Relaxed surfaces of NbMo (Pm-3m)

Miller indices refer to the conventional cell with roughly a = 3.2 Å. A slab's termination, or an adsorbate's site, needn't be the most stable one. Unless it was free, the lattice is the bulk crystal's, which may come from another functional.

A (110) slab with C added as an adsorbate (CMo16Nb16), relaxed in r2SCAN with the first 16 atoms held:
33
Lattice="6.4378 4.5522 0 -6.4378 4.5522 0 0 0 21.6084" pbc="T T F"
Nb 0 0 6.206
Mo -1.609 2.276 6.213
Mo 1.609 2.276 6.213
Nb -3.219 4.552 6.206
Nb 0 4.552 6.206
Nb 3.219 4.552 6.206
Mo -1.609 6.828 6.213
Mo 1.609 6.828 6.213
Nb -3.219 2.276 8.409
Nb 0 2.276 8.409
Nb 3.219 2.276 8.409
Mo -4.828 4.552 8.401
Mo -1.609 4.552 8.401
Mo 1.609 4.552 8.401
Mo 4.828 4.552 8.401
Nb 0 6.828 8.409
Nb -3.167 4.552 10.646
Nb 3.166 4.552 10.646
Nb 0 0 10.728
Mo -1.608 2.262 10.712
Mo 1.608 2.262 10.712
Nb 0 4.552 10.711
Mo -1.608 6.842 10.712
Mo 1.608 6.842 10.712
Nb 0 2.228 12.903
Nb -3.219 2.276 12.912
Nb 3.219 2.276 12.912
Mo -4.498 4.552 12.92
Mo 4.497 4.552 12.92
Nb 0 6.876 12.902
Mo -1.541 4.552 12.951
Mo 1.54 4.552 12.951
C 0 0 13.229

A (110) slab with O added as an adsorbate (Mo16Nb16O), relaxed in r2SCAN with the first 16 atoms held:
33
Lattice="6.4378 4.5522 0 -6.4378 4.5522 0 0 0 21.6084" pbc="T T F"
Nb 0 0 6.206
Mo -1.609 2.276 6.213
Mo 1.609 2.276 6.213
Nb -3.219 4.552 6.206
Nb 0 4.552 6.206
Nb 3.219 4.552 6.206
Mo -1.609 6.828 6.213
Mo 1.609 6.828 6.213
Nb -3.219 2.276 8.409
Nb 0 2.276 8.409
Nb 3.219 2.276 8.409
Mo -4.828 4.552 8.401
Mo -1.609 4.552 8.401
Mo 1.609 4.552 8.401
Mo 4.828 4.552 8.401
Nb 0 6.828 8.409
Mo -1.622 2.277 10.691
Mo 1.609 2.274 10.728
Nb -3.213 4.552 10.706
Nb -0.004 4.554 10.708
Nb 3.223 4.554 10.708
Nb 6.432 4.552 10.706
Mo -1.597 6.829 10.691
Mo 1.609 6.827 10.698
Nb -3.203 2.283 12.905
Mo -4.828 4.446 12.89
Mo -1.593 4.553 12.889
Mo 1.609 4.635 12.925
Mo 4.812 4.553 12.889
Nb -0.016 6.835 12.905
Nb 0.028 2.278 12.955
Nb 3.191 2.278 12.955
O 1.609 2.842 14.086

A (110) slab with O added as an adsorbate (Mo16Nb16O), relaxed in r2SCAN with the first 16 atoms held:
33
Lattice="6.4378 4.5522 0 -6.4378 4.5522 0 0 0 21.6084" pbc="T T F"
Nb 0 0 6.206
Mo -1.609 2.276 6.213
Mo 1.609 2.276 6.213
Nb -3.219 4.552 6.206
Nb 0 4.552 6.206
Nb 3.219 4.552 6.206
Mo -1.609 6.828 6.213
Mo 1.609 6.828 6.213
Nb -3.219 2.276 8.409
Nb 0 2.276 8.409
Nb 3.219 2.276 8.409
Mo -4.828 4.552 8.401
Mo -1.609 4.552 8.401
Mo 1.609 4.552 8.401
Mo 4.828 4.552 8.401
Nb 0 6.828 8.409
Nb -0.001 0.005 10.71
Mo -1.638 2.276 10.681
Mo 1.609 2.276 10.713
Nb -0.001 4.547 10.71
Nb 3.22 4.547 10.71
Nb -3.218 4.557 10.71
Mo -1.581 6.828 10.681
Mo 1.609 6.828 10.718
Nb -0.013 2.276 12.939
Mo -4.828 4.525 12.93
Mo -1.609 4.552 12.89
Mo 1.609 4.579 12.93
Mo 4.828 4.552 12.89
Nb -3.206 6.828 12.939
Nb 0.008 6.828 12.901
Nb 3.211 6.828 12.901
O 1.609 2.276 14.099

A (110) slab with O added as an adsorbate (Mo16Nb16O), relaxed in r2SCAN with the first 16 atoms held:
33
Lattice="6.4378 4.5522 0 -6.4378 4.5522 0 0 0 21.6084" pbc="T T F"
Nb 0 0 6.206
Mo -1.609 2.276 6.213
Mo 1.609 2.276 6.213
Nb -3.219 4.552 6.206
Nb 0 4.552 6.206
Nb 3.219 4.552 6.206
Mo -1.609 6.828 6.213
Mo 1.609 6.828 6.213
Nb -3.219 2.276 8.409
Nb 0 2.276 8.409
Nb 3.219 2.276 8.409
Mo -4.828 4.552 8.401
Mo -1.609 4.552 8.401
Mo 1.609 4.552 8.401
Mo 4.828 4.552 8.401
Nb 0 6.828 8.409
Nb 0 0.004 10.71
Mo -1.616 2.278 10.709
Mo 1.616 2.278 10.709
Nb 0 4.539 10.693
Nb -3.217 4.553 10.684
Nb 3.217 4.553 10.684
Mo -1.612 6.829 10.717
Mo 1.612 6.829 10.717
Nb -3.198 2.274 12.893
Nb 3.198 2.274 12.893
Mo -4.874 4.559 12.948
Mo -1.648 4.561 12.902
Mo 1.648 4.561 12.902
Mo 4.874 4.559 12.948
Nb 0 6.718 12.898
Nb 0 2.357 12.957
O 0 0.562 14.095
